Relaxed point defects in V3Cr3C (Fd-3m)

Each is one defect in a periodic cell, named by the atoms that it adds and removes. Nearby atoms may have rearranged, and its site needn't be the most stable one. Unless it was free, the lattice is the bulk crystal's, which may come from another functional.

One interstitial H atom (C4Cr12HV12), relaxed in r2SCAN with the lattice free:
29
Lattice="5.4362 0 -5.4362 -5.4362 -5.4362 0 0 5.4362 -5.4362" pbc="T T T"
Cr 2.703 2.701 -10.862
Cr 5.421 5.418 -10.862
V 4.062 4.059 -8.822
Cr 0.44 0.438 -8.599
Cr 2.247 2.245 -8.599
Cr 2.703 -0.018 -8.143
Cr -0.016 2.701 -8.143
H -1.374 -1.377 -6.784
V 0.664 -1.377 -6.784
V -1.374 0.661 -6.784
V 4.062 2.021 -6.784
V 2.024 4.059 -6.784
V 1.344 1.341 -6.127
Cr 3.156 -0.47 -5.878
Cr -0.468 3.153 -5.878
C 0.008 0.005 -5.402
C 2.68 2.677 -5.402
Cr 0.44 -3.191 -4.97
Cr -3.189 0.438 -4.97
V -1.374 -1.377 -4.746
V -2.031 -4.095 -4.066
V -4.092 -2.034 -4.066
V 1.344 -0.72 -4.066
V -0.717 1.341 -4.066
C 2.68 0.005 -2.73
C 0.008 2.677 -2.73
Cr -2.281 -2.283 -2.254
Cr -0.468 -0.47 -2.254
V -4.092 -4.095 -2.005

One interstitial Li atom (C16Cr48LiV48), relaxed in r2SCAN with the lattice free:
113
Lattice="0 0 -10.8771 10.8771 0 0 0 -10.8771 0" pbc="T T T"
Cr 2.276 -10.424 -10.42
Cr 0.456 -8.604 -10.42
Cr 7.712 -4.983 -10.436
Cr 5.897 -3.168 -10.436
V 9.523 -6.795 -10.196
V 4.085 -1.357 -10.196
V 4.756 -9.514 -9.529
V 8.853 -9.514 -9.529
V 6.804 -7.464 -9.529
V 1.366 -6.124 -9.529
V 3.416 -4.076 -9.529
V 10.193 -4.076 -9.529
V 1.366 -2.027 -9.529
V 6.804 -0.687 -9.529
V 4.085 -6.795 -8.862
V 9.523 -1.357 -8.862
Cr 0.456 -10.424 -8.637
Cr 2.276 -8.604 -8.637
Cr 5.897 -4.983 -8.621
Cr 7.712 -3.168 -8.621
C 8.165 -10.873 -8.168
C 5.444 -8.156 -8.168
Cr 10.872 -8.144 -8.177
C 2.725 -5.437 -8.168
Cr 8.164 -5.435 -8.169
C 0.007 -2.715 -8.168
Cr 5.445 -2.716 -8.169
Cr 2.736 -0.008 -8.177
Cr 8.611 -7.7 -7.722
Cr 10.429 -5.882 -7.722
Cr 3.18 -2.269 -7.722
Cr 4.998 -0.452 -7.722
V 6.804 -9.514 -7.48
V 1.366 -4.076 -7.48
V 9.527 -10.19 -6.806
V 4.082 -8.839 -6.806
V 2.042 -6.798 -6.806
V 6.137 -6.795 -6.81
V 4.085 -4.743 -6.81
V 9.523 -3.409 -6.81
V 0.69 -1.353 -6.806
V 7.471 -1.357 -6.81
V 1.366 -9.514 -6.32
V 6.804 -4.076 -6.14
Cr 10.422 -7.694 -5.911
Cr 8.611 -5.882 -5.905
Cr 4.998 -2.269 -5.905
Cr 3.186 -0.458 -5.911
Cr 8.156 -8.144 -5.461
Cr 10.872 -5.427 -5.461
Cr 2.736 -2.724 -5.461
Cr 5.453 -0.008 -5.461
C 0.048 -10.832 -5.408
C 2.684 -8.196 -5.408
C 5.444 -5.437 -5.449
C 8.165 -2.715 -5.449
Cr 7.696 -10.424 -5
Cr 5.913 -8.604 -5
Cr 2.276 -4.967 -5
Cr 0.456 -3.184 -5
V 4.082 -6.798 -4.766
V 9.527 -1.353 -4.766
Li 1.366 -9.514 -4.09
V 3.596 -9.514 -4.09
V 10.013 -9.514 -4.09
V 1.366 -7.284 -4.09
V 6.804 -6.124 -4.09
V 4.756 -4.076 -4.09
V 8.853 -4.076 -4.09
V 6.804 -2.027 -4.09
V 1.366 -0.867 -4.09
V 9.527 -6.798 -3.414
V 4.082 -1.353 -3.414
Cr 5.913 -10.424 -3.18
Cr 7.696 -8.604 -3.18
Cr 0.456 -4.967 -3.18
Cr 2.276 -3.184 -3.18
C 2.684 -10.832 -2.772
C 0.048 -8.196 -2.772
Cr 5.453 -8.144 -2.72
Cr 2.736 -5.427 -2.72
C 8.165 -5.437 -2.732
C 5.444 -2.715 -2.732
Cr 10.872 -2.724 -2.72
Cr 8.156 -0.008 -2.72
Cr 3.186 -7.694 -2.27
Cr 4.998 -5.882 -2.276
Cr 8.611 -2.269 -2.276
Cr 10.422 -0.458 -2.27
V 6.804 -4.076 -2.04
V 1.366 -9.514 -1.86
V 4.082 -10.19 -1.374
V 9.527 -8.839 -1.374
V 0.69 -6.798 -1.374
V 7.471 -6.795 -1.371
V 9.523 -4.743 -1.371
V 4.085 -3.409 -1.371
V 2.042 -1.353 -1.374
V 6.137 -1.357 -1.371
V 6.804 -9.514 -0.7
V 1.366 -4.076 -0.7
Cr 4.998 -7.7 -0.458
Cr 3.18 -5.882 -0.458
Cr 10.429 -2.269 -0.458
Cr 8.611 -0.452 -0.458
C 5.444 -10.873 -0.012
C 8.165 -8.156 -0.012
Cr 2.736 -8.144 -0.003
C 0.007 -5.437 -0.012
Cr 5.445 -5.435 -0.011
C 2.725 -2.715 -0.012
Cr 8.164 -2.716 -0.011
Cr 10.872 -0.008 -0.003
